Relaxed structures from a DFT study of SiH3(NiPr2) adsorbed on bare MgO(100)

They can include metastable forms and reference structures, such as a clean host or a free molecule. Learned potentials proposed many of the starting structures, and made any amorphous part.

A slab (C6H17Mg48NO48Si), relaxed in r2SCAN+rVV10 with the first 32 atoms held:
121
Lattice="11.8655 0 0 0 11.8655 0 0 0 25" pbc="T T F"
O 1.464 1.476 5
O 4.431 1.476 5
O 7.397 1.476 5
O 10.364 1.476 5
Mg 2.948 2.96 5.04
Mg 5.915 2.96 5.04
Mg 8.881 2.96 5.04
Mg 11.847 2.96 5.04
O 1.464 4.442 5
O 4.431 4.442 5
O 7.397 4.442 5
O 10.364 4.442 5
Mg 2.948 5.926 5.04
Mg 5.915 5.926 5.04
Mg 8.881 5.926 5.04
Mg 11.847 5.926 5.04
O 1.464 7.408 5
O 4.431 7.408 5
O 7.397 7.408 5
O 10.364 7.408 5
Mg 2.948 8.892 5.04
Mg 5.915 8.892 5.04
Mg 8.881 8.892 5.04
Mg 11.847 8.892 5.04
O 1.464 10.375 5
O 4.431 10.375 5
O 7.397 10.375 5
O 10.364 10.375 5
Mg 2.948 11.859 5.04
Mg 5.915 11.859 5.04
Mg 8.881 11.859 5.04
Mg 11.847 11.859 5.04
O 2.937 0.004 7.147
O 11.859 0.005 7.148
Mg 1.463 1.478 7.1
Mg 4.427 1.476 7.133
Mg 7.397 1.477 7.114
Mg 10.367 1.478 7.134
O 2.937 2.945 7.146
O 11.855 2.949 7.144
O 5.913 2.96 7.118
O 8.879 2.963 7.116
Mg 1.465 4.439 7.128
Mg 4.432 4.443 7.119
Mg 7.396 4.444 7.118
Mg 10.358 4.449 7.115
O 2.952 5.926 7.112
O 5.916 5.926 7.116
O 8.878 5.928 7.115
O 11.843 5.929 7.112
Mg 1.465 7.409 7.111
Mg 4.435 7.407 7.115
Mg 7.398 7.408 7.115
Mg 10.363 7.41 7.117
O 2.954 8.89 7.112
O 5.918 8.889 7.114
O 8.879 8.89 7.115
O 11.846 8.893 7.115
Mg 1.466 10.377 7.131
Mg 4.438 10.368 7.114
Mg 7.399 10.373 7.116
Mg 10.363 10.373 7.118
O 5.915 11.855 7.115
O 8.881 11.857 7.116
O 4.438 1.464 9.219
O 7.396 1.475 9.236
O 10.351 1.488 9.218
Mg 5.92 2.956 9.2
Mg 8.862 2.959 9.2
Mg 11.775 3.044 9.247
O 7.396 4.442 9.237
O 1.457 4.455 9.194
O 4.448 4.461 9.234
O 10.344 4.47 9.229
Mg 2.946 5.937 9.189
Mg 5.917 5.928 9.199
Mg 8.876 5.933 9.197
Mg 11.851 5.943 9.193
O 1.467 7.409 9.23
O 4.432 7.406 9.232
O 7.398 7.409 9.237
O 10.366 7.411 9.235
Mg 2.95 8.876 9.194
Mg 5.921 8.886 9.197
Mg 8.88 8.889 9.198
Mg 11.853 8.883 9.197
O 4.458 10.35 9.229
O 1.482 10.36 9.207
O 7.4 10.375 9.235
O 10.345 10.356 9.228
Mg 3.03 11.774 9.247
Mg 5.929 11.856 9.196
Mg 8.87 11.859 9.192
Mg 3.008 3.026 9.277
Mg 11.784 11.785 9.268
O 1.442 1.496 9.396
H 0.421 0.262 11.132
Si 1.487 1.422 11.127
H 2.552 2.575 11.172
H 2.576 0.396 11.474
H 9.927 3.599 11.564
H 10.64 1.195 11.659
H 1.884 4.748 11.667
H 0.179 5.134 11.926
N 0.386 2.401 12.098
C 1.096 4.796 12.418
C 10.913 1.883 12.461
H 8.853 2.533 12.505
C 9.849 2.982 12.464
C 0.875 3.429 13.057
H 2.987 2.915 13.237
H 1.367 5.533 13.177
H 9.933 3.651 13.325
H 11.614 0.262 13.707
C 10.911 1.095 13.768
H 0.071 3.559 13.786
C 2.097 2.982 13.862
H 9.917 0.691 13.971
H 1.92 2.005 14.314
H 11.191 1.719 14.621
H 2.3 3.696 14.664

A slab (C6H17Mg48NO48Si), relaxed in r2SCAN+rVV10 with the first 32 atoms held:
121
Lattice="11.8655 0 0 0 11.8655 0 0 0 25" pbc="T T F"
O 1.464 1.476 5
O 4.431 1.476 5
O 7.397 1.476 5
O 10.364 1.476 5
Mg 2.948 2.96 5.04
Mg 5.915 2.96 5.04
Mg 8.881 2.96 5.04
Mg 11.847 2.96 5.04
O 1.464 4.442 5
O 4.431 4.442 5
O 7.397 4.442 5
O 10.364 4.442 5
Mg 2.948 5.926 5.04
Mg 5.915 5.926 5.04
Mg 8.881 5.926 5.04
Mg 11.847 5.926 5.04
O 1.464 7.408 5
O 4.431 7.408 5
O 7.397 7.408 5
O 10.364 7.408 5
Mg 2.948 8.892 5.04
Mg 5.915 8.892 5.04
Mg 8.881 8.892 5.04
Mg 11.847 8.892 5.04
O 1.464 10.375 5
O 4.431 10.375 5
O 7.397 10.375 5
O 10.364 10.375 5
Mg 2.948 11.859 5.04
Mg 5.915 11.859 5.04
Mg 8.881 11.859 5.04
Mg 11.847 11.859 5.04
Mg 1.464 1.477 7.12
Mg 4.432 1.476 7.12
Mg 7.4 1.476 7.123
Mg 10.363 1.478 7.123
O 2.948 2.959 7.121
O 5.914 2.959 7.121
O 8.88 2.96 7.123
O 11.849 2.959 7.123
Mg 1.464 4.442 7.121
Mg 4.431 4.442 7.12
Mg 7.399 4.441 7.122
Mg 10.364 4.441 7.123
O 2.949 5.926 7.12
O 5.914 5.926 7.12
O 8.88 5.927 7.119
O 11.848 5.927 7.12
Mg 1.465 7.408 7.119
Mg 4.431 7.408 7.119
Mg 7.397 7.408 7.119
Mg 10.364 7.408 7.119
O 2.948 8.892 7.12
O 5.913 8.891 7.12
O 8.881 8.891 7.119
O 11.847 8.892 7.12
Mg 1.465 10.375 7.119
Mg 4.431 10.375 7.119
Mg 7.398 10.376 7.12
Mg 10.363 10.376 7.12
O 2.949 11.858 7.12
O 5.913 11.858 7.12
O 8.88 11.857 7.122
O 11.848 11.857 7.12
O 1.468 1.473 9.246
O 4.431 1.475 9.244
O 7.393 1.475 9.243
O 10.366 1.47 9.229
Mg 2.948 2.96 9.2
Mg 5.915 2.96 9.2
Mg 8.88 2.961 9.217
Mg 11.849 2.961 9.214
O 1.468 4.445 9.239
O 4.431 4.442 9.242
O 7.395 4.445 9.241
O 10.364 4.451 9.235
Mg 2.948 5.925 9.2
Mg 5.915 5.925 9.2
Mg 8.88 5.925 9.199
Mg 11.847 5.925 9.199
O 1.465 7.41 9.242
O 4.431 7.409 9.242
O 7.397 7.409 9.241
O 10.364 7.411 9.242
Mg 2.948 8.892 9.198
Mg 5.915 8.892 9.198
Mg 8.879 8.889 9.195
Mg 11.849 8.889 9.197
O 1.466 10.374 9.239
O 4.431 10.375 9.243
O 7.396 10.372 9.237
O 10.364 10.371 9.244
Mg 2.948 11.858 9.197
Mg 5.914 11.857 9.198
Mg 8.881 11.858 9.211
Mg 11.848 11.862 9.196
H 9.157 2.874 11.513
H 11.65 2.929 11.476
H 11.366 10.69 11.57
H 8.069 0.528 11.723
H 9.076 10.927 11.744
H 0.653 0.953 12.293
Si 10.423 2.671 12.273
C 8.495 11.613 12.364
H 0.997 10.442 12.483
C 11.84 10.818 12.547
N 10.534 1.061 12.841
H 7.664 11.053 12.798
C 11.85 0.418 12.979
H 10.401 3.735 13.321
H 11.302 10.189 13.261
C 9.378 0.377 13.441
H 8.12 2.122 13.764
H 9.77 11.441 14.075
C 8.565 1.304 14.34
C 0.548 0.563 14.394
H 1.537 0.107 14.47
H 0.63 1.616 14.671
H 7.744 0.758 14.809
H 11.763 0.07 15.121
H 9.188 1.738 15.123
